Relaxed structures: I-43d Cu15Si4(110) on P42/mnm RuO2(100)

2 cells of Cu15Si4(110) on 9 of RuO2(100), with [001] along [02-1]; the film is strained by −1.2% and −2.7% in the plane and +2.1% along its normal. The learned potential PET-MAD placed the film on the substrate, for up to three pairs of terminations. DFT then relaxed up to 6 Å on each side of the interface, with the rest of the substrate held and the rest of the film rigid, and the same atoms of each slab alone.

The interface (120 Cu, 108 O, 54 Ru and 32 Si atoms), relaxed in r2SCAN+rVV10:
314
Lattice="3.1103 8.9371 0 -12.441 4.4686 0 0 0 40.96" pbc="T T F"
O -3.111 1.589 6.775
O -0.001 1.589 6.775
O -9.332 6.058 6.775
O -6.221 6.058 6.775
O -3.111 6.058 6.775
O -0.001 6.057 6.775
O -9.332 10.526 6.775
O -6.221 10.526 6.775
O -3.111 10.526 6.775
Ru -4.666 2.157 7.703
Ru -1.556 2.157 7.703
Ru -10.886 6.625 7.703
Ru -7.776 6.625 7.703
Ru -4.666 6.625 7.703
Ru -1.556 6.625 7.703
Ru 1.555 6.625 7.703
Ru -7.776 11.094 7.703
Ru -4.666 11.094 7.703
O -6.219 3.132 8.548
O -3.109 3.132 8.548
O 0.001 3.132 8.548
O -9.329 7.601 8.548
O -6.219 7.601 8.548
O -3.109 7.601 8.548
O 0.001 7.601 8.548
O -9.329 12.069 8.548
O -6.219 12.069 8.548
O -1.555 0.871 9.075
O -10.886 5.34 9.075
O -7.775 5.34 9.075
O -4.665 5.34 9.075
O -1.555 5.34 9.075
O 1.555 5.34 9.075
O -7.775 9.808 9.075
O -4.665 9.808 9.075
O -1.555 9.808 9.075
Ru 0 0.006 9.944
Ru -9.331 4.475 9.944
Ru -6.22 4.475 9.944
Ru -3.11 4.475 9.944
Ru 0 4.475 9.944
Ru -9.331 8.943 9.944
Ru -6.22 8.943 9.944
Ru -3.11 8.943 9.944
Ru 0 8.943 9.944
O -7.775 3.604 10.812
O -4.665 3.604 10.812
O -1.554 3.604 10.812
O -10.885 8.073 10.812
O -7.775 8.073 10.812
O -4.665 8.073 10.812
O -1.555 8.073 10.812
O 1.556 8.073 10.812
O -7.775 12.541 10.812
O -3.11 1.369 11.323
O 0.001 1.369 11.323
O -9.33 5.838 11.323
O -6.22 5.838 11.323
O -3.11 5.838 11.323
O 0.001 5.838 11.323
O -9.33 10.306 11.323
O -6.22 10.306 11.323
O -3.11 10.306 11.323
Ru -4.665 2.234 12.187
Ru -1.555 2.234 12.187
Ru -10.886 6.703 12.187
Ru -7.776 6.703 12.187
Ru -4.665 6.703 12.187
Ru -1.555 6.703 12.187
Ru 1.555 6.703 12.187
Ru -7.776 11.171 12.187
Ru -4.665 11.171 12.187
O -6.221 3.104 13.056
O -3.11 3.104 13.056
O 0 3.104 13.056
O -9.331 7.572 13.056
O -6.221 7.572 13.056
O -3.11 7.572 13.056
O 0 7.572 13.056
O -9.331 12.041 13.056
O -6.221 12.041 13.056
O -1.555 0.869 13.552
O -10.886 5.338 13.552
O -7.776 5.338 13.552
O -4.665 5.338 13.552
O -1.555 5.338 13.552
O 1.555 5.338 13.552
O -7.776 9.806 13.552
O -4.665 9.806 13.552
O -1.555 9.806 13.552
Ru -9.333 4.461 14.428
Ru -6.227 4.469 14.422
Ru -3.114 4.474 14.411
Ru 0.005 4.475 14.408
Ru -9.33 8.936 14.412
Ru -6.225 8.934 14.41
Ru -3.111 8.929 14.406
Ru 0.007 8.93 14.413
Ru -9.328 13.394 14.419
O -1.552 3.612 15.246
O -7.783 3.583 15.289
O -4.676 3.595 15.267
O -10.877 8.073 15.274
O -7.784 8.074 15.276
O -4.668 8.074 15.272
O -1.55 8.068 15.275
O 1.563 8.062 15.293
O -7.777 12.519 15.309
O -3.085 1.359 15.778
O 0.011 1.375 15.762
O -9.333 5.836 15.797
O -3.109 5.837 15.798
O 0.01 5.83 15.8
O -6.234 5.853 15.786
O -9.343 10.279 15.822
O -6.244 10.268 15.815
O -3.101 10.273 15.79
Ru -4.646 2.231 16.623
Ru -1.523 2.277 16.612
Ru -10.892 6.732 16.658
Ru -7.788 6.74 16.672
Ru -4.683 6.731 16.659
Ru -1.547 6.723 16.658
Ru 1.554 6.717 16.687
Ru -7.791 11.149 16.695
Ru -4.662 11.143 16.655
O -6.224 3.104 17.437
O -3.089 3.135 17.398
O 0.01 3.186 17.438
O -9.351 7.584 17.514
O -6.243 7.623 17.505
O -3.113 7.587 17.461
O 0.025 7.599 17.516
O -6.216 12.018 17.506
O -9.343 12.036 17.562
O -1.484 0.971 18.046
O -10.932 5.349 18.012
O -7.805 5.383 18.037
O -4.683 5.37 18.017
O -1.573 5.399 18.08
O 1.518 5.438 18.135
O -4.621 9.815 18.056
O -1.448 9.862 18.106
O -7.809 9.842 18.156
Ru -9.378 4.442 18.79
Ru -6.216 4.437 18.777
Ru -3.142 4.405 18.766
Ru -2.99 8.907 18.817
Ru 0.156 8.941 18.849
Ru -0.037 4.459 18.915
Ru -9.417 8.938 18.906
Ru -6.207 8.918 18.928
Ru -9.328 13.394 18.897
O -4.669 3.397 19.488
O -1.594 3.483 19.579
O -4.601 7.723 19.575
O -7.817 3.561 19.696
O -11.049 7.705 19.816
O -7.85 7.911 19.822
O -1.365 8.077 19.77
O -7.778 12.618 19.774
O 1.679 8.035 20.243
Cu -4.924 10.836 20.529
Cu -0.565 6.52 20.569
Si -4.229 8.686 20.849
Cu -9.985 10.523 20.934
Cu -7.491 4.849 21.104
Si -8.148 8.975 21.079
Cu -5.196 3.921 21.165
Cu -1.475 4.32 21.243
Cu -7.5 11.348 21.229
Si 1.017 3.018 21.409
Cu -1.927 8.556 21.57
Cu -9.278 6.404 21.749
Si 1.893 8.588 21.835
Cu -3.525 5.488 21.965
Si -5.836 6.194 22.023
Cu -6.017 9.354 22.067
Cu -1.076 2.04 22.163
Si -3.33 2.959 22.204
Cu -11.537 5.178 22.306
Cu 0.503 5.253 22.369
Si -9.449 4.18 22.614
Cu -7.458 2.989 22.731
Si -1.573 6.42 22.716
Cu -2.219 10.763 22.732
Cu -9.816 8.628 22.751
Cu -4.055 7.689 22.87
Cu 0.053 9.705 22.869
Cu -7.519 7.695 23.024
Cu -9.439 11.381 23.169
Cu -5.099 4.387 23.481
Cu 0.482 7.425 23.528
Cu -1.923 4.145 23.626
Cu -7.504 5.299 23.625
Cu -6.736 10.973 23.597
Cu 0.511 3.306 23.883
Cu -4.163 9.914 23.926
Cu -1.89 8.441 24.001
Cu -9.792 6.158 24.087
Cu 2.198 8.962 24.342
Cu -10.983 3.962 24.549
Cu -5.601 6.581 24.464
Cu -3.842 2.63 24.587
Cu -3.152 6.087 24.598
Cu -8.482 9.503 24.587
Si 1.592 5.46 24.676
Si -6.328 3.054 24.912
Cu -0.733 5.799 24.937
Cu -6.174 8.933 24.936
Cu -1.512 2.246 25.047
Cu -8.626 3.632 25.028
Si -0.025 9.322 25.349
Si -7.839 7.114 25.362
Si -11.721 5.998 25.468
Si -3.923 8.158 25.459
Cu -10.066 7.926 25.756
Cu -2.299 10.035 25.875
Cu -9.359 11.399 25.877
Cu -4.67 4.596 25.955
Si -7.045 10.956 26.045
Si -2.353 4.261 26.06
Cu -7.027 5.049 26.247
Cu 0.755 7.275 26.232
Cu 0.055 3.82 26.28
Cu -4.643 10.496 26.291
Cu -1.653 7.782 26.423
Cu -9.463 5.651 26.496
Cu -1.075 0.6 26.794
Cu -5.741 7.303 26.794
Cu -3.464 2.195 26.963
Cu -8.13 8.898 26.963
Cu -11.217 4.088 27.156
Cu -3.442 6.323 27.156
Cu -5.968 3.1 27.339
Cu 1.808 5.335 27.339
Cu -8.819 3.379 27.514
Cu -1.043 5.613 27.514
Cu -11.633 6.394 27.832
Cu -3.857 8.628 27.832
Cu -1.426 2.97 28.043
Cu -7.702 6.6 28.03
Cu 0.073 8.835 28.03
Cu -6.092 9.673 28.043
Si -5.517 5.402 28.26
Si 2.258 7.636 28.26
Cu -3.478 4.213 28.382
Cu -8.143 10.916 28.382
Cu -9.754 7.758 28.517
Cu -1.978 9.992 28.517
Si 0.44 4.14 28.91
Si -9.669 5.258 28.86
Si -1.893 7.492 28.86
Si -4.225 10.843 28.91
Cu -7.43 4.398 29.266
Cu 0.345 6.633 29.266
Cu -1.146 0.836 29.37
Cu -5.811 7.539 29.37
Si -3.177 2.054 29.464
Si -7.842 8.757 29.464
Cu -5.344 3.285 29.708
Cu -3.777 6.283 29.722
Cu -10.01 9.988 29.708
Cu -8.442 12.985 29.722
Cu -1.535 5.258 29.958
Cu -6.2 11.961 29.958
Cu -11.135 6.755 30.241
Cu -3.359 8.99 30.241
Cu -8.272 6.431 30.442
Cu -0.497 8.665 30.442
Cu -1.06 2.975 30.545
Cu -5.725 9.678 30.545
Cu -5.811 5.491 30.826
Cu 1.964 7.725 30.826
Cu -3.375 3.887 30.994
Cu -8.04 10.59 30.994
Cu 0.667 4.581 31.202
Cu -3.998 11.284 31.202
Cu -10.016 4.941 31.353
Cu -2.241 7.176 31.353
Cu -9.413 8.367 31.393
Cu -1.638 10.601 31.393
Si -0.05 0.932 31.634
Si -4.715 7.635 31.634
Cu -2.365 1.351 31.729
Cu -7.03 8.054 31.729
Cu -7.747 4.494 32.16
Cu 0.029 6.729 32.16
Si -1.57 4.947 32.407
Si -6.236 11.65 32.407
Si -5.422 3.777 32.58
Cu -3.873 5.66 32.6
Si -10.087 10.479 32.58
Cu -8.538 12.363 32.6
Cu -10.903 6.901 32.811
Cu -3.128 9.135 32.811
Si -8.543 6.585 32.976
Si -0.767 8.819 32.976
Cu -0.847 2.829 33.083
Cu -5.513 9.531 33.083
Cu -6.21 6.033 33.195
Cu 1.566 8.267 33.195
Cu -3.158 3.508 33.458
Cu -7.823 10.211 33.458
Cu 0.592 4.72 33.587
Cu -4.074 11.422 33.587
Cu -9.833 4.726 33.717
Cu -2.058 6.96 33.717
Cu -4.829 1.852 33.9
Cu -9.494 8.555 33.9
Cu 0.145 0.846 34.049
Cu -4.52 7.549 34.049
Cu -2.418 1.324 34.224
Cu -7.083 8.027 34.224

The strained slab of I-43d Cu15Si4(110) alone (120 Cu and 32 Si atoms), relaxed in r2SCAN+rVV10:
152
Lattice="3.1103 8.9371 0 -12.441 4.4686 0 0 0 26.88" pbc="T T F"
Cu -5.544 3.994 6.925
Cu -1.406 4.367 6.933
Cu -10.21 10.698 6.924
Cu -6.071 11.072 6.933
Si 0.678 3.27 7.12
Cu -7.688 5.212 7.06
Cu 0.088 7.447 7.061
Si -3.987 9.974 7.12
Cu -9.774 6.494 7.226
Cu -1.997 8.73 7.226
Cu -3.583 5.418 7.363
Cu -8.248 12.121 7.363
Si -3.409 3.051 7.607
Si -5.778 6.355 7.598
Si 1.998 8.59 7.598
Si -8.074 9.754 7.606
Cu -1.266 2.122 7.908
Cu -5.932 8.824 7.903
Si -9.489 4.274 8.202
Si -1.714 6.508 8.2
Cu 0.337 5.333 8.35
Cu -11.666 5.44 8.316
Cu -3.891 7.675 8.313
Cu -5.314 1.947 8.408
Cu -7.438 3.099 8.351
Cu -9.979 8.65 8.406
Cu -7.798 7.452 8.503
Cu -0.023 9.685 8.504
Cu -4.949 4.552 9.204
Cu -9.614 11.254 9.204
Cu -2.043 4.189 9.289
Cu -6.708 10.891 9.289
Cu -7.347 5.252 9.527
Cu 0.428 7.485 9.527
Cu 0.484 3.216 9.583
Cu -4.182 9.918 9.582
Cu -9.701 6.183 9.726
Cu -1.926 8.417 9.726
Cu -5.583 6.817 10.009
Cu 2.193 9.049 10.01
Cu -3.823 2.652 10.204
Cu -3.202 6.164 10.223
Cu -8.489 9.355 10.204
Cu -7.867 12.865 10.223
Si -6.3 3.141 10.563
Si 1.476 5.375 10.563
Cu -8.631 3.586 10.668
Cu -0.856 5.82 10.668
Cu -1.528 2.297 10.809
Cu -6.194 9.001 10.811
Si -7.806 7.108 11.054
Si -0.031 9.342 11.054
Si -11.696 5.97 11.182
Si -3.92 8.205 11.183
Cu -10.06 7.863 11.505
Cu -2.285 10.097 11.505
Si -2.39 4.286 11.748
Cu -4.687 4.648 11.653
Si -7.056 10.99 11.748
Cu -9.353 11.351 11.653
Cu 0.057 3.831 11.964
Cu -7.049 5.03 12.006
Cu 0.727 7.264 12.006
Cu -4.608 10.535 11.964
Cu -9.45 5.612 12.164
Cu -1.674 7.846 12.164
Cu -1.072 0.604 12.488
Cu -5.738 7.307 12.488
Cu -3.461 2.198 12.657
Cu -8.127 8.901 12.657
Cu -11.214 4.092 12.851
Cu -3.439 6.326 12.851
Cu -5.965 3.104 13.033
Cu 1.811 5.338 13.033
Cu -8.816 3.383 13.208
Cu -1.04 5.617 13.208
Cu -11.63 6.397 13.526
Cu -3.854 8.631 13.526
Cu -1.423 2.974 13.737
Cu -7.699 6.604 13.724
Cu 0.076 8.838 13.724
Cu -6.089 9.677 13.737
Si -5.514 5.406 13.954
Si 2.261 7.64 13.954
Cu -3.475 4.217 14.076
Cu -8.14 10.92 14.076
Cu -9.751 7.761 14.211
Cu -1.975 9.996 14.211
Si 0.443 4.144 14.604
Si -9.666 5.261 14.554
Si -1.89 7.495 14.554
Si -4.222 10.847 14.604
Cu -7.427 4.402 14.96
Cu 0.348 6.636 14.96
Cu -1.143 0.84 15.064
Cu -5.808 7.543 15.064
Si -3.174 2.058 15.158
Si -7.839 8.761 15.158
Cu -5.341 3.288 15.403
Cu -3.774 6.286 15.416
Cu -10.007 9.991 15.403
Cu -8.439 12.989 15.416
Cu -1.532 5.262 15.652
Cu -6.198 11.965 15.652
Cu -11.132 6.759 15.935
Cu -3.356 8.993 15.935
Cu -8.269 6.434 16.136
Cu -0.493 8.668 16.136
Cu -1.057 2.978 16.239
Cu -5.722 9.681 16.239
Cu -5.808 5.495 16.52
Cu 1.967 7.729 16.52
Cu -3.372 3.89 16.688
Cu -8.037 10.593 16.688
Cu 0.67 4.584 16.896
Cu -3.995 11.287 16.896
Cu -10.013 4.945 17.047
Cu -2.238 7.179 17.047
Cu -9.41 8.37 17.087
Cu -1.635 10.604 17.087
Si -0.046 0.935 17.328
Si -4.712 7.638 17.328
Cu -2.361 1.355 17.423
Cu -7.027 8.058 17.423
Cu -7.744 4.498 17.854
Cu 0.032 6.732 17.854
Si -1.567 4.951 18.101
Si -6.233 11.653 18.101
Si -5.419 3.78 18.274
Cu -3.87 5.663 18.295
Si -10.084 10.483 18.274
Cu -8.535 12.366 18.295
Cu -10.9 6.904 18.505
Cu -3.124 9.139 18.505
Si -8.54 6.588 18.67
Si -0.764 8.823 18.67
Cu -0.844 2.832 18.777
Cu -5.51 9.535 18.777
Cu -6.207 6.037 18.889
Cu 1.569 8.271 18.889
Cu -3.155 3.512 19.152
Cu -7.82 10.214 19.152
Cu 0.595 4.723 19.281
Cu -4.07 11.426 19.281
Cu -9.83 4.73 19.411
Cu -2.054 6.964 19.411
Cu -4.826 1.856 19.594
Cu -9.491 8.559 19.594
Cu 0.148 0.85 19.743
Cu -4.517 7.553 19.743
Cu -2.415 1.327 19.919
Cu -7.08 8.03 19.919
